Relaxed structures from a DFT study of Hdmap adsorbed on Cu(111)

They can include metastable forms and reference structures, such as a clean host or a free molecule. Learned potentials proposed many of the starting structures, and made any amorphous part.

A slab (C5Cu64H13NO), relaxed in rev-vdW-DF2 with the first 32 atoms held:
84
Lattice="10.2041 0 0 -5.102 8.837 0 0 0 25" pbc="T T F"
Cu 1.276 0.736 6
Cu 3.826 0.736 6
Cu 6.378 0.736 6
Cu 8.929 0.736 6
Cu 0 2.946 6
Cu 2.551 2.946 6
Cu 5.102 2.946 6
Cu 7.653 2.946 6
Cu -1.276 5.155 6
Cu 1.275 5.155 6
Cu 3.826 5.155 6
Cu 6.378 5.155 6
Cu -2.551 7.364 6
Cu 0 7.364 6
Cu 2.551 7.364 6
Cu 5.102 7.364 6
Cu 0 0 8.083
Cu 2.551 0 8.083
Cu 5.102 0 8.083
Cu 7.653 0 8.083
Cu -1.276 2.209 8.083
Cu 1.275 2.209 8.083
Cu 3.826 2.209 8.083
Cu 6.378 2.209 8.083
Cu -2.551 4.418 8.083
Cu 0 4.418 8.083
Cu 2.551 4.418 8.083
Cu 5.102 4.418 8.083
Cu -3.827 6.628 8.083
Cu -1.276 6.628 8.083
Cu 1.276 6.628 8.083
Cu 3.826 6.628 8.083
Cu -0.031 1.491 10.136
Cu 2.521 1.493 10.141
Cu 5.07 1.49 10.144
Cu 7.613 1.495 10.134
Cu -1.311 3.697 10.137
Cu 1.242 3.7 10.146
Cu 3.795 3.699 10.145
Cu 6.345 3.699 10.139
Cu -0.031 5.911 10.136
Cu 2.519 5.912 10.14
Cu 1.242 8.127 10.128
Cu -2.585 5.933 10.177
Cu 5.069 5.923 10.16
Cu -3.849 8.105 10.205
Cu -1.331 8.111 10.18
Cu 3.807 8.117 10.154
Cu 1.239 0.794 12.18
Cu 3.794 0.775 12.195
Cu 6.34 0.761 12.216
Cu 8.872 0.789 12.166
Cu -0.04 2.974 12.211
Cu 2.512 2.974 12.217
Cu 5.063 2.967 12.216
Cu 7.611 2.97 12.213
Cu -1.302 5.158 12.171
Cu 1.24 5.177 12.201
Cu 3.775 5.165 12.194
Cu 6.338 5.152 12.181
Cu -0.017 7.393 12.173
Cu 2.493 7.391 12.181
Cu 5.058 7.372 12.254
Cu -2.571 7.386 12.415
O 4.908 7.803 14.423
H 3.975 8.097 14.493
H 6.535 5.545 14.671
H -1.192 5.603 14.704
H -0.381 7.194 14.671
N -2.493 7.274 14.809
H 3.475 0.339 14.997
H 1.702 0.327 15.13
H 4.135 5.282 15.079
C -1.208 6.623 15.119
C -3.562 6.407 15.357
C -2.487 8.622 15.402
C 5.282 7.047 15.596
C 4.244 5.983 15.923
H 3.263 6.444 16.116
H -1.057 6.564 16.219
H -3.242 6.004 16.342
H 5.359 7.765 16.434
H -2.39 8.576 16.507
H 4.536 5.416 16.82

A slab (C5Cu64H13NO), relaxed in rev-vdW-DF2 with the first 32 atoms held:
84
Lattice="10.2041 0 0 -5.102 8.837 0 0 0 25" pbc="T T F"
Cu 1.276 0.736 6
Cu 3.826 0.736 6
Cu 6.378 0.736 6
Cu 8.929 0.736 6
Cu 0 2.946 6
Cu 2.551 2.946 6
Cu 5.102 2.946 6
Cu 7.653 2.946 6
Cu -1.276 5.155 6
Cu 1.275 5.155 6
Cu 3.826 5.155 6
Cu 6.378 5.155 6
Cu -2.551 7.364 6
Cu 0 7.364 6
Cu 2.551 7.364 6
Cu 5.102 7.364 6
Cu 0 0 8.083
Cu 2.551 0 8.083
Cu 5.102 0 8.083
Cu 7.653 0 8.083
Cu -1.276 2.209 8.083
Cu 1.275 2.209 8.083
Cu 3.826 2.209 8.083
Cu 6.378 2.209 8.083
Cu -2.551 4.418 8.083
Cu 0 4.418 8.083
Cu 2.551 4.418 8.083
Cu 5.102 4.418 8.083
Cu -3.827 6.628 8.083
Cu -1.276 6.628 8.083
Cu 1.276 6.628 8.083
Cu 3.826 6.628 8.083
Cu -0.035 1.49 10.139
Cu 5.07 1.49 10.138
Cu 7.619 1.491 10.143
Cu -1.308 3.703 10.137
Cu 6.341 3.704 10.135
Cu -2.586 5.911 10.139
Cu -0.033 5.909 10.139
Cu 2.517 5.914 10.14
Cu 5.068 5.909 10.142
Cu -3.859 8.118 10.141
Cu -1.311 8.118 10.141
Cu 1.241 8.119 10.149
Cu 3.791 8.117 10.148
Cu 2.515 1.518 10.19
Cu 1.264 3.691 10.187
Cu 3.769 3.69 10.187
Cu 1.221 0.741 12.183
Cu 3.801 0.745 12.181
Cu 6.34 0.757 12.214
Cu 8.878 0.753 12.206
Cu -0.056 2.961 12.17
Cu 5.08 2.961 12.175
Cu 7.607 2.968 12.198
Cu -1.319 5.184 12.189
Cu 1.233 5.2 12.19
Cu 3.786 5.199 12.182
Cu 6.338 5.178 12.198
Cu -2.592 7.384 12.204
Cu -0.042 7.386 12.213
Cu 2.507 7.391 12.22
Cu 5.06 7.386 12.215
Cu 2.504 2.969 12.479
H -0.034 2.866 14.189
H 4.726 3.1 14.662
H 3.593 1.059 14.762
N 2.616 2.927 14.76
H 3.854 4.652 14.819
H 1.812 0.961 14.906
H -0.845 5.066 14.991
C 3.873 3.602 15.145
H 1.548 4.692 15.075
C 2.702 1.52 15.214
C 0.103 3.129 15.273
C 1.517 3.656 15.45
H -1.944 3.778 15.528
C -0.928 4.184 15.647
H 9.283 1.556 15.837
O -0.057 1.945 16.06
H 4.012 3.565 16.245
H 2.785 1.473 16.317
H 1.734 3.681 16.54
H -0.796 4.498 16.695

A slab (C5Cu64H13NO), relaxed in rev-vdW-DF2 with the first 32 atoms held:
84
Lattice="10.2041 0 0 -5.102 8.837 0 0 0 25" pbc="T T F"
Cu 1.276 0.736 6
Cu 3.826 0.736 6
Cu 6.378 0.736 6
Cu 8.929 0.736 6
Cu 0 2.946 6
Cu 2.551 2.946 6
Cu 5.102 2.946 6
Cu 7.653 2.946 6
Cu -1.276 5.155 6
Cu 1.275 5.155 6
Cu 3.826 5.155 6
Cu 6.378 5.155 6
Cu -2.551 7.364 6
Cu 0 7.364 6
Cu 2.551 7.364 6
Cu 5.102 7.364 6
Cu 0 0 8.083
Cu 2.551 0 8.083
Cu 5.102 0 8.083
Cu 7.653 0 8.083
Cu -1.276 2.209 8.083
Cu 1.275 2.209 8.083
Cu 3.826 2.209 8.083
Cu 6.378 2.209 8.083
Cu -2.551 4.418 8.083
Cu 0 4.418 8.083
Cu 2.551 4.418 8.083
Cu 5.102 4.418 8.083
Cu -3.827 6.628 8.083
Cu -1.276 6.628 8.083
Cu 1.276 6.628 8.083
Cu 3.826 6.628 8.083
Cu -0.033 1.493 10.141
Cu 2.52 1.491 10.142
Cu 5.066 1.494 10.145
Cu 7.617 1.491 10.141
Cu -1.312 3.7 10.146
Cu 1.242 3.698 10.145
Cu 3.796 3.7 10.142
Cu 6.341 3.7 10.141
Cu -2.586 5.909 10.139
Cu -0.034 5.913 10.143
Cu 2.519 5.91 10.141
Cu -1.312 8.124 10.135
Cu 1.243 8.123 10.138
Cu 5.066 5.937 10.189
Cu -3.884 8.109 10.186
Cu 3.816 8.11 10.185
Cu 1.243 0.776 12.181
Cu 3.788 0.76 12.212
Cu 6.331 0.766 12.202
Cu 8.881 0.782 12.184
Cu -0.042 2.975 12.208
Cu 2.511 2.969 12.213
Cu 5.06 2.967 12.216
Cu 7.609 2.97 12.213
Cu -1.313 5.176 12.201
Cu 1.229 5.173 12.194
Cu 3.779 5.161 12.191
Cu 6.345 5.16 12.183
Cu -2.573 7.388 12.175
Cu -0.047 7.391 12.197
Cu 2.495 7.387 12.171
Cu 5.055 7.384 12.479
H 2.519 7.528 14.195
H -2.928 7.21 14.663
H 1.072 0.433 14.764
H 6.379 5.672 14.816
N 5.169 7.418 14.761
H 9.497 0.557 14.918
H 1.677 5.333 14.982
H 4.072 5.669 15.068
C -3.789 6.721 15.145
C -4.926 8.821 15.22
C 2.654 7.254 15.276
C 4.059 6.703 15.448
H 0.597 6.631 15.531
C 1.608 6.211 15.645
H 6.756 0 15.857
O 2.514 8.434 16.073
H -3.65 6.752 16.244
H 0.266 0.026 16.322
H 4.277 6.67 16.537
H 1.738 5.888 16.689

A slab (C5Cu64H13NO), relaxed in rev-vdW-DF2 with the first 32 atoms held:
84
Lattice="10.2041 0 0 -5.102 8.837 0 0 0 25" pbc="T T F"
Cu 1.276 0.736 6
Cu 3.826 0.736 6
Cu 6.378 0.736 6
Cu 8.929 0.736 6
Cu 0 2.946 6
Cu 2.551 2.946 6
Cu 5.102 2.946 6
Cu 7.653 2.946 6
Cu -1.276 5.155 6
Cu 1.275 5.155 6
Cu 3.826 5.155 6
Cu 6.378 5.155 6
Cu -2.551 7.364 6
Cu 0 7.364 6
Cu 2.551 7.364 6
Cu 5.102 7.364 6
Cu 0 0 8.083
Cu 2.551 0 8.083
Cu 5.102 0 8.083
Cu 7.653 0 8.083
Cu -1.276 2.209 8.083
Cu 1.275 2.209 8.083
Cu 3.826 2.209 8.083
Cu 6.378 2.209 8.083
Cu -2.551 4.418 8.083
Cu 0 4.418 8.083
Cu 2.551 4.418 8.083
Cu 5.102 4.418 8.083
Cu -3.827 6.628 8.083
Cu -1.276 6.628 8.083
Cu 1.276 6.628 8.083
Cu 3.826 6.628 8.083
Cu 5.07 1.492 10.139
Cu 7.621 1.495 10.142
Cu -1.31 3.701 10.138
Cu 6.346 3.7 10.138
Cu -2.586 5.91 10.136
Cu -0.04 5.913 10.136
Cu 2.518 5.914 10.138
Cu 5.075 5.91 10.131
Cu -1.306 8.12 10.133
Cu 1.242 8.121 10.149
Cu 3.789 8.122 10.142
Cu -0.015 1.481 10.185
Cu 2.497 1.493 10.207
Cu 1.25 3.696 10.159
Cu 3.783 3.692 10.159
Cu -3.86 8.143 10.178
Cu 3.816 0.741 12.182
Cu 6.342 0.76 12.216
Cu 8.869 0.756 12.197
Cu -0.065 2.983 12.181
Cu 5.082 2.967 12.191
Cu 7.611 2.971 12.212
Cu -1.318 5.179 12.208
Cu 1.224 5.212 12.172
Cu 3.793 5.198 12.18
Cu 6.339 5.175 12.197
Cu -2.572 7.372 12.172
Cu -0.039 7.388 12.217
Cu 2.506 7.39 12.223
Cu 5.046 7.376 12.174
Cu 2.523 2.968 12.257
Cu 1.226 0.749 12.415
O 2.27 3.31 14.435
H 2.5 4.26 14.506
H 3.366 0.747 14.673
H -3.071 7.494 14.711
H 5.353 7.627 14.679
N 1.278 0.636 14.819
H 9.407 0.884 15.013
H 0.135 2.393 15.14
H 4.833 2.667 15.069
C -3.934 8.037 15.128
C 2.576 1.101 15.363
C 0.124 1.331 15.414
C 2.734 2.596 15.602
C 4.184 2.934 15.918
H 4.298 4.012 16.114
H -3.963 7.875 16.227
H 2.759 0.618 16.346
H 2.087 2.9 16.447
H 0.117 1.227 16.519
H 4.525 2.389 16.811

A slab (C5Cu64H13NO), relaxed in rev-vdW-DF2 with the first 32 atoms held:
84
Lattice="10.2041 0 0 -5.102 8.837 0 0 0 25" pbc="T T F"
Cu 1.276 0.736 6
Cu 3.826 0.736 6
Cu 6.378 0.736 6
Cu 8.929 0.736 6
Cu 0 2.946 6
Cu 2.551 2.946 6
Cu 5.102 2.946 6
Cu 7.653 2.946 6
Cu -1.276 5.155 6
Cu 1.275 5.155 6
Cu 3.826 5.155 6
Cu 6.378 5.155 6
Cu -2.551 7.364 6
Cu 0 7.364 6
Cu 2.551 7.364 6
Cu 5.102 7.364 6
Cu 0 0 8.083
Cu 2.551 0 8.083
Cu 5.102 0 8.083
Cu 7.653 0 8.083
Cu -1.276 2.209 8.083
Cu 1.275 2.209 8.083
Cu 3.826 2.209 8.083
Cu 6.378 2.209 8.083
Cu -2.551 4.418 8.083
Cu 0 4.418 8.083
Cu 2.551 4.418 8.083
Cu 5.102 4.418 8.083
Cu -3.827 6.628 8.083
Cu -1.276 6.628 8.083
Cu 1.276 6.628 8.083
Cu 3.826 6.628 8.083
Cu 5.066 1.495 10.135
Cu 7.62 1.494 10.137
Cu -1.309 3.7 10.139
Cu 1.241 3.705 10.14
Cu 3.793 3.701 10.141
Cu 6.342 3.703 10.139
Cu -2.587 5.91 10.141
Cu -0.034 5.911 10.149
Cu 2.516 5.908 10.148
Cu 5.07 5.91 10.141
Cu -1.308 8.118 10.138
Cu 1.241 8.119 10.144
Cu 3.792 8.118 10.139
Cu -0.012 1.483 10.187
Cu 2.494 1.481 10.187
Cu -3.863 8.146 10.19
Cu 3.804 0.753 12.175
Cu 6.331 0.759 12.198
Cu 8.872 0.753 12.171
Cu -0.043 2.993 12.189
Cu 2.511 2.991 12.182
Cu 5.063 2.97 12.198
Cu 7.609 2.976 12.188
Cu -1.318 5.178 12.213
Cu 1.232 5.183 12.22
Cu 3.785 5.178 12.215
Cu 6.336 5.176 12.204
Cu -2.577 7.374 12.182
Cu -0.038 7.386 12.214
Cu 2.501 7.383 12.207
Cu 5.047 7.37 12.184
Cu 1.228 0.762 12.479
H 8.889 0.684 14.195
H 3.449 0.884 14.662
N 1.337 0.729 14.76
H 2.591 2.444 14.814
H -2.805 7.69 14.769
H 5.617 7.609 14.913
H 8.103 2.9 14.977
C 2.601 1.395 15.144
H 0.284 2.505 15.064
C -3.692 8.161 15.219
C 9.031 0.956 15.276
C 0.246 1.472 15.447
H 6.99 1.631 15.53
C 8.012 2.026 15.642
H 2.89 8.237 15.86
O 3.76 8.618 16.075
H 2.739 1.36 16.243
H -3.61 8.117 16.323
H 0.464 1.502 16.535
H 8.151 2.349 16.686
